Relaxed surfaces of AlGeSrLaO6 (F-43m)

Miller indices refer to the conventional cell with roughly a = 7.6 Å. A slab's termination, or an adsorbate's site, needn't be the most stable one. Unless it was free, the lattice is the bulk crystal's, which may come from another functional.

A (211) slab (7 Al, 7 Ge, 7 La, 42 O and 7 Sr atoms), relaxed in r2SCAN with the first 30 atoms held:
70
Lattice="5.3705 0 0 0 13.1549 0 0 0 25.7254" pbc="T T F"
Ge 2.685 2.192 10.926
O 0 5.485 10.921
Sr 2.685 5.481 10.926
Al 2.685 8.77 10.926
O 0 12.055 10.932
La 2.685 12.059 10.926
O 1.347 3.285 11.699
O 4.023 3.285 11.699
O 1.338 9.87 11.704
O 4.033 9.87 11.704
Sr 0 1.096 12.477
O 2.685 1.1 12.471
Al 0 4.385 12.477
La 0 7.674 12.477
O 2.685 7.67 12.482
Ge 0 10.962 12.477
O 1.338 12.055 13.249
O 4.033 12.055 13.249
O 1.347 5.485 13.254
O 4.023 5.485 13.254
Al 2.685 0 14.027
O 0 3.285 14.032
La 2.685 3.289 14.027
Ge 2.685 6.577 14.027
O 0 9.87 14.021
Sr 2.685 9.866 14.027
O 1.338 1.1 14.805
O 4.033 1.1 14.805
O 1.347 7.67 14.799
O 4.023 7.67 14.799
Ge 2.685 11.051 7.783
Sr 2.685 1.076 7.854
O 0 7.826 7.893
O 0 1.391 7.967
Al 2.685 4.5 7.963
La 2.685 7.687 7.998
O 1.353 5.525 8.496
O 4.017 5.525 8.496
O 1.375 12.073 8.57
O 3.996 12.073 8.57
O 2.685 3.233 9.213
O 2.685 9.768 9.229
Al 0 0.031 9.258
Ge 0 6.607 9.302
La 0 3.15 9.448
Sr 0 9.917 9.452
O 1.377 1.111 10.13
O 3.993 1.111 10.13
O 1.383 7.65 10.1
O 3.987 7.65 10.1
O 2.685 12.042 15.512
O 2.685 5.529 15.55
Ge 0 2.192 15.67
Sr 0 5.508 15.712
Al 0 8.758 15.712
La 0 12.176 15.865
O 1.38 3.324 16.311
O 3.99 3.324 16.311
O 1.417 9.779 16.421
O 3.953 9.779 16.421
Al 2.685 4.345 16.91
Ge 2.685 10.98 17.005
O 0 1.076 17.059
O 0 7.548 17.059
La 2.685 7.608 17.132
Sr 2.685 0.987 17.313
O 1.484 11.956 17.905
O 3.887 11.956 17.905
O 1.923 5.478 18.127
O 3.448 5.478 18.127
